Relaxed surfaces of SrSeO4 (P21/c)

Miller indices refer to the conventional cell with roughly a = 6.9 Å, b = 7.4 Å, c = 8.7 Å, beta = 127.0°. A slab's termination, or an adsorbate's site, needn't be the most stable one. Unless it was free, the lattice is the bulk crystal's, which may come from another functional.

A (011) slab (48 O, 12 Se and 12 Sr atoms), relaxed in r2SCAN:
72
Lattice="6.8705 0 0 1.6554 10.098 0 0 0 31.4373" pbc="T T F"
O 4.665 2.229 7.66
O 6.778 3.838 8.502
Se 5.715 2.623 8.846
Sr 2.344 2.476 8.912
O 6.721 1.369 9.272
O 4.351 6.372 9.376
O 2.718 0.068 9.602
O 2.171 4.789 9.756
O 4.737 3.131 10.088
O 6.442 8.437 10.155
Sr 6.648 5.837 10.318
Se 3.157 5.949 10.394
O 2.069 7.158 10.698
Se 5.337 9.499 10.762
Sr 1.854 9.654 11.029
O 2.077 2.226 11.354
O 4.626 0.513 11.529
O 3.843 5.45 11.822
O 4.27 8.805 11.816
O 6.865 3.894 12.024
Se 1.055 2.751 12.532
Sr 4.443 2.88 12.57
O 6.475 6.782 12.7
O 7.004 1.443 12.962
O 1.512 8.637 13.409
O 2.064 3.28 13.706
Sr 4.055 7.216 13.807
Se 7.438 7.363 13.891
O 1.634 6.245 14.445
O 4.243 1.193 14.522
O 4.474 4.734 14.586
O 3.843 9.538 14.89
O 6.391 7.914 15.037
O 6.434 3.059 15.259
Sr 6.638 0.48 15.38
Se 3.151 0.572 15.582
Se 5.375 4.168 15.855
Sr 1.888 4.26 16.057
O 2.092 1.681 16.178
O 3.791 6.924 16.401
O 6.338 5.3 16.547
O 4.052 0.005 16.851
O 4.283 3.547 16.915
O 1.676 8.593 16.992
Se 2.743 7.475 17.546
Sr 6.126 7.622 17.63
O 6.462 1.46 17.732
O 1.799 6.201 18.028
O 1.522 3.297 18.476
O 3.706 8.056 18.737
Sr 4.083 1.859 18.867
Se 0.601 1.988 18.905
O 1.661 0.845 19.413
O 5.911 6.033 19.621
O 6.338 9.387 19.616
O 3.9 4.227 19.908
O 6.449 2.513 20.084
Sr 1.457 5.184 20.408
Se 4.844 5.339 20.675
O 8.112 7.68 20.74
Se 7.024 8.889 21.044
Sr 3.533 9.001 21.12
O 3.789 1.609 21.35
O 3.74 6.401 21.282
O 8.01 10.049 21.681
O 5.807 4.672 21.835
O 5.83 8.465 22.061
O 1.805 3.371 22.165
Sr 6.182 2.264 22.525
Se 2.811 2.117 22.591
O 1.747 0.902 22.936
O 3.861 2.51 23.777

A (010) slab (32 O, 8 Se and 8 Sr atoms), relaxed in r2SCAN:
48
Lattice="6.8705 0 0 1.6554 6.9181 0 0 0 30.0427" pbc="T T F"
O 6.416 1.643 7.81
O 1.753 0.072 8.407
Se 0.767 1.319 8.847
Sr 4.132 1.405 8.919
O 1.796 2.603 9.05
O 4.267 3.974 9.109
O 6.244 5.893 9.324
Se 5.328 4.757 10.096
Sr 1.918 5.001 10.153
O 6.914 0.816 10.258
O 6.453 3.723 10.697
O 4.375 5.425 11.268
O 4.181 1.633 11.397
O 2.154 3.342 12.082
Sr 6.587 1.939 12.527
O 8.276 6.085 12.484
Se 3.132 2.116 12.571
O 2.113 0.921 13.029
O 6.439 4.293 13.557
O 4.085 2.686 13.797
Se 7.414 5.586 13.805
Sr 4.049 5.414 13.851
O 6.366 6.806 14.174
O 1.671 5.279 14.96
O 6.855 1.639 15.083
O 2.16 0.112 15.869
Se 1.112 1.333 16.238
Sr 4.477 1.504 16.192
O 4.441 4.232 16.245
O 2.087 2.625 16.485
O 6.413 5.997 17.013
Se 5.394 4.802 17.471
Sr 1.939 4.979 17.516
O 0.25 0.833 17.558
O 6.372 3.576 17.961
O 4.345 5.285 18.646
O 4.151 1.493 18.775
O 2.073 3.196 19.346
O 1.612 6.102 19.784
Sr 6.608 1.917 19.89
Se 3.198 2.161 19.946
O 2.282 1.025 20.718
O 4.259 2.944 20.933
O 6.73 4.315 20.993
Sr 4.394 5.513 21.124
Se 7.759 5.6 21.196
O 6.773 6.846 21.635
O 2.11 5.275 22.233

A (001) slab (32 O, 8 Se and 8 Sr atoms), relaxed in r2SCAN:
48
Lattice="6.8705 0 0 0 7.3559 0 0 0 28.9678" pbc="T T F"
O 0.597 2.644 7.711
O 0.534 5.826 8.403
O 5.315 1.094 8.492
Se 6.31 2.371 8.829
O 5.219 3.615 9.026
Sr 2.807 2.424 9.171
O 2.665 7.305 9.261
Se 1.587 6.102 9.603
Sr 5.102 6.131 9.579
O 2.589 4.82 9.955
O 0.324 2.12 10.214
O 0.7 6.395 10.972
O 4.811 0.652 11.292
O 2.836 2.392 11.787
O 4.809 5.117 11.866
Se 3.761 1.173 12.444
Sr 0.268 1.133 12.545
O 2.687 0.024 12.912
O 0.01 3.694 12.877
Sr 2.381 4.815 12.917
Se 5.76 4.858 13.179
O 4.736 1.69 13.651
O 6.619 6.182 13.67
O 4.688 4.507 14.377
O 2.182 2.849 14.591
O 0.252 1.174 15.298
O 2.134 5.666 15.317
Se 1.11 2.498 15.789
Sr 4.49 2.54 16.051
O 6.86 3.661 16.09
O 4.183 7.332 16.055
Sr 6.602 6.223 16.423
Se 3.11 6.183 16.524
O 2.062 2.239 17.102
O 4.035 4.964 17.181
O 2.06 6.704 17.675
O 6.171 0.961 17.996
O 6.546 5.236 18.754
O 4.282 2.536 19.013
Sr 1.769 1.225 19.388
Se 5.284 1.254 19.365
O 4.205 0.051 19.707
Sr 4.063 4.932 19.797
O 1.652 3.741 19.942
Se 0.56 4.985 20.139
O 1.555 6.261 20.476
O 6.337 1.53 20.564
O 6.274 4.712 21.257

A (021) slab (64 O, 16 Se and 16 Sr atoms), relaxed in r2SCAN:
96
Lattice="6.8705 0 0 3.3108 15.6701 0 0 0 28.786" pbc="T T F"
O 6.011 14.226 7.814
O 6.325 6.571 8.416
O 1.859 1.352 8.605
O 8.448 8.35 8.714
O 6.574 3.078 8.813
O 6.138 10.953 8.819
O 4.759 0.008 8.948
O 8.315 13.136 8.908
Se 7.138 14.297 8.985
Sr 3.79 14.598 9.274
Se 7.382 7.304 9.422
Sr 4.004 7.175 9.541
Se 0.907 2.28 9.575
O 3.903 9.619 9.607
Sr 4.312 2.301 9.692
Sr 8.433 10.767 9.841
Se 4.942 10.867 9.912
O 3.923 12.167 9.895
O 1.524 6.258 10.218
O 1.972 3.266 10.369
O 6.264 14.241 10.4
O 6.401 8.147 10.461
O 7.027 1.188 10.59
O 4.358 4.932 10.849
O 5.599 10.779 11.43
O 8.155 12.301 11.832
O 3.149 14.354 11.767
O 3.784 7.586 11.948
O 4.127 1.423 11.969
O 6.271 3.503 12.032
O 8.596 9.397 12.048
Se 5.254 4.777 12.243
Sr 1.76 4.905 12.37
O 6.245 6.045 12.559
Sr 5.761 13.13 12.653
Se 9.119 13.313 12.683
Se 2.756 8.452 12.905
Sr 6.164 8.625 12.914
O 5.413 15.622 13.049
Sr 6.541 1.121 13.08
Se 3.058 1.267 13.211
O 2.001 2.52 13.329
O 4.149 4.546 13.438
O 3.349 12.474 13.568
O 8.073 14.239 13.562
O 1.802 7.373 13.719
O 3.769 9.306 13.868
O 6.18 10.988 14.216
O 4.001 1.229 14.57
O 6.413 2.911 14.918
O 1.509 4.844 15.067
O 5.419 13.648 15.224
O 3.272 15.413 15.218
O 6.032 7.672 15.348
O 8.18 9.697 15.457
Se 7.124 10.95 15.575
Sr 3.64 11.096 15.706
O 8.079 12.265 15.736
Sr 4.017 3.592 15.872
Se 7.425 3.765 15.881
Se 4.373 14.574 16.103
Sr 7.731 14.758 16.133
O 3.937 6.172 16.227
Sr 1.551 7.313 16.415
Se 4.927 7.44 16.543
O 1.585 2.821 16.738
O 6.398 4.631 16.838
O 3.91 8.714 16.754
O 6.054 10.794 16.817
O 3.472 13.533 17.019
O 5.337 15.586 16.954
O 4.582 1.438 17.356
O 5.823 7.286 17.937
O 3.154 11.029 18.196
O 3.78 4.07 18.325
O 8.209 8.951 18.417
O 7.228 13.647 18.386
O 1.787 5.959 18.568
O 6.259 0.05 18.891
Se 5.239 1.35 18.874
Sr 1.749 1.45 18.945
Sr 5.869 9.916 19.094
O 6.278 2.598 19.179
Sr 6.178 5.042 19.245
Se 2.404 9.937 19.211
Se 2.8 4.913 19.364
Sr 2.832 13.289 19.512
O 5.423 12.209 19.838
Se 6.354 13.59 19.801
O 5.177 14.751 19.878
O 4.043 1.264 19.967
O 3.607 9.139 19.973
O 1.733 3.867 20.072
O 8.322 10.866 20.181
O 3.857 5.646 20.37
O 7.481 13.661 20.972
